Relaxed structures: Fm-3m TiN(100) on P63/mmc Mo2GaC(0001)

7 cells of TiN(100) on 8 of Mo2GaC(0001), with [011] along [11-20]; the film is strained by +1.8% and +0.7% in the plane and −0.3% along its normal. The learned potential PET-MAD placed the film on the substrate, for up to three pairs of terminations. DFT then relaxed up to 6 Å on each side of the interface, with the rest of the substrate held and the rest of the film rigid, and the same atoms of each slab alone.

The interface (16 C, 16 Ga, 32 Mo, 42 N and 42 Ti atoms), relaxed in r2SCAN+rVV10:
148
Lattice="3.0461 0 0 0 21.1042 0 0 0 38.4" pbc="T T F"
Ga 0.003 1.762 7.319
Ga 1.526 4.4 7.319
Ga 0.003 7.038 7.319
Ga 1.526 9.676 7.319
Ga 0.003 12.314 7.319
Ga 1.526 14.952 7.319
Ga 0.003 17.59 7.319
Ga 1.526 20.228 7.319
Mo 1.526 0.886 9.406
Mo 0.003 3.524 9.406
Mo 1.526 6.162 9.406
Mo 0.003 8.8 9.406
Mo 1.526 11.438 9.406
Mo 0.003 14.076 9.406
Mo 1.526 16.714 9.406
Mo 0.003 19.352 9.406
C 0 0.005 10.569
C 1.523 2.643 10.569
C 0 5.281 10.569
C 1.523 7.919 10.569
C 0 10.557 10.569
C 1.523 13.195 10.569
C 0 15.833 10.569
C 1.523 18.471 10.569
Mo 0.002 1.764 11.752
Mo 1.525 4.402 11.752
Mo 0.002 7.04 11.752
Mo 1.525 9.678 11.752
Mo 0.002 12.316 11.752
Mo 1.525 14.954 11.752
Mo 0.002 17.592 11.752
Mo 1.525 20.23 11.752
Ga 1.523 0.879 13.848
Ga 0 3.517 13.848
Ga 1.523 6.155 13.848
Ga 0 8.793 13.848
Ga 1.523 11.431 13.848
Ga 0 14.07 13.848
Ga 1.523 16.707 13.848
Ga 0 19.346 13.848
Mo 1.537 14.899 15.827
Mo 0.013 17.613 15.789
Mo 1.518 20.223 15.923
Mo 3.045 1.688 16.014
Mo 1.517 4.348 16.031
Mo 3.015 7.03 16.029
Mo 1.528 9.702 16.013
Mo 3.018 12.329 15.969
C 3.037 15.825 16.909
C 1.601 18.456 16.986
C 1.554 13.275 17.142
C 1.589 2.555 17.211
C 2.959 5.247 17.214
C 1.569 7.956 17.207
C 2.975 10.633 17.205
C 2.97 20.991 17.184
Mo 1.517 16.703 18.013
Mo 0.125 14.277 18.282
Mo 0.11 19.147 18.265
Mo 1.393 0.703 18.362
Mo 0.137 3.397 18.386
Mo 1.344 6.138 18.377
Mo 0.129 8.87 18.373
Mo 1.363 11.596 18.354
N 0.604 15.008 20.441
Ti 2.426 16.694 20.422
N 0.609 18.377 20.433
N 0.772 0.301 20.53
N 0.758 6.155 20.549
N 0.66 9.068 20.543
N 0.768 12.005 20.521
N 0.663 3.241 20.555
Ti 2.065 13.557 20.631
Ti 2.065 19.836 20.595
Ti 2.311 1.745 20.653
Ti 2.215 4.687 20.661
Ti 2.198 7.618 20.671
Ti 2.324 10.559 20.672
N 2.208 13.657 22.65
Ti 0.675 15.189 22.584
N 2.199 16.706 22.565
Ti 0.677 18.219 22.586
N 2.207 19.747 22.633
Ti 0.692 0.169 22.672
N 2.223 1.666 22.682
Ti 0.703 3.171 22.699
N 2.227 4.66 22.691
Ti 0.709 6.15 22.703
N 2.228 7.64 22.695
Ti 0.699 9.126 22.698
N 2.221 10.631 22.692
Ti 0.696 12.129 22.676
Ti 2.19 13.695 24.732
N 0.685 15.201 24.72
Ti 2.233 16.706 24.72
N 0.685 18.205 24.719
Ti 2.187 19.71 24.73
N 0.692 0.122 24.761
Ti 2.231 1.628 24.763
N 0.696 3.141 24.779
Ti 2.217 4.645 24.775
N 0.696 6.149 24.783
Ti 2.214 7.652 24.775
N 0.696 9.16 24.781
Ti 2.231 10.673 24.764
N 0.692 12.178 24.765
N 2.216 1.626 26.839
N 2.216 4.64 26.839
N 2.216 7.655 26.839
N 2.216 10.67 26.839
N 2.216 13.685 26.839
N 2.216 16.7 26.839
N 2.216 19.715 26.839
Ti 0.691 0.119 26.866
Ti 0.691 3.134 26.866
Ti 0.691 6.149 26.866
Ti 0.691 9.164 26.866
Ti 0.691 12.178 26.866
Ti 0.691 15.193 26.866
Ti 0.691 18.208 26.866
Ti 2.215 1.625 28.939
Ti 2.215 4.64 28.939
Ti 2.215 7.654 28.939
Ti 2.215 10.669 28.939
Ti 2.215 13.684 28.939
Ti 2.215 16.699 28.939
Ti 2.215 19.714 28.939
N 0.694 0.118 28.959
N 0.694 3.132 28.959
N 0.694 6.147 28.959
N 0.694 9.162 28.959
N 0.694 12.177 28.959
N 0.694 15.192 28.959
N 0.694 18.207 28.959
Ti 0.694 0.117 30.927
Ti 0.694 3.132 30.927
Ti 0.694 6.146 30.927
Ti 0.694 9.161 30.927
Ti 0.694 12.176 30.927
Ti 0.694 15.191 30.927
Ti 0.694 18.206 30.927
N 2.219 1.626 31.096
N 2.219 4.641 31.096
N 2.219 7.656 31.096
N 2.219 10.671 31.096
N 2.219 13.686 31.096
N 2.219 16.701 31.096
N 2.219 19.715 31.096

The strained slab of Fm-3m TiN(100) alone (42 N and 42 Ti atoms), relaxed in r2SCAN+rVV10:
84
Lattice="3.0461 0 0 0 21.1042 0 0 0 24" pbc="T T F"
N 0.682 0.103 6.72
N 0.682 3.118 6.72
N 0.682 6.133 6.72
N 0.682 9.147 6.72
N 0.682 12.162 6.72
N 0.682 15.177 6.72
N 0.682 18.192 6.72
Ti 2.205 1.61 6.881
Ti 2.205 4.625 6.881
Ti 2.205 7.64 6.881
Ti 2.205 10.655 6.881
Ti 2.205 13.669 6.881
Ti 2.205 16.684 6.881
Ti 2.205 19.699 6.881
N 2.205 1.61 8.844
N 2.205 4.625 8.844
N 2.205 7.64 8.844
N 2.205 10.655 8.844
N 2.205 13.67 8.844
N 2.205 16.685 8.844
N 2.205 19.7 8.844
Ti 0.682 0.103 8.886
Ti 0.682 3.118 8.886
Ti 0.682 6.133 8.886
Ti 0.682 9.148 8.886
Ti 0.682 12.162 8.886
Ti 0.682 15.177 8.886
Ti 0.682 18.192 8.886
Ti 2.205 1.611 10.934
Ti 2.205 4.625 10.934
Ti 2.205 7.64 10.934
Ti 2.205 10.655 10.934
Ti 2.205 13.67 10.935
Ti 2.205 16.685 10.934
Ti 2.205 19.7 10.934
N 0.682 0.103 10.98
N 0.682 3.118 10.98
N 0.682 6.133 10.98
N 0.682 9.148 10.98
N 0.682 12.162 10.98
N 0.682 15.177 10.98
N 0.682 18.192 10.98
N 2.207 1.61 13.04
N 2.207 4.625 13.04
N 2.207 7.64 13.04
N 2.207 10.655 13.04
N 2.207 13.67 13.04
N 2.207 16.685 13.04
N 2.207 19.7 13.04
Ti 0.681 0.104 13.067
Ti 0.681 3.119 13.067
Ti 0.681 6.133 13.067
Ti 0.681 9.148 13.067
Ti 0.681 12.163 13.067
Ti 0.681 15.178 13.067
Ti 0.681 18.193 13.067
Ti 2.205 1.61 15.139
Ti 2.205 4.625 15.139
Ti 2.205 7.639 15.139
Ti 2.205 10.654 15.139
Ti 2.205 13.669 15.139
Ti 2.205 16.684 15.139
Ti 2.205 19.699 15.139
N 0.684 0.102 15.159
N 0.684 3.117 15.159
N 0.684 6.132 15.159
N 0.684 9.147 15.159
N 0.684 12.162 15.159
N 0.684 15.177 15.159
N 0.684 18.192 15.159
Ti 0.684 0.102 17.128
Ti 0.684 3.117 17.128
Ti 0.684 6.131 17.128
Ti 0.684 9.146 17.128
Ti 0.684 12.161 17.128
Ti 0.684 15.176 17.128
Ti 0.684 18.191 17.128
N 2.209 1.611 17.297
N 2.209 4.626 17.297
N 2.209 7.641 17.297
N 2.209 10.656 17.297
N 2.209 13.671 17.297
N 2.209 16.686 17.297
N 2.209 19.7 17.297
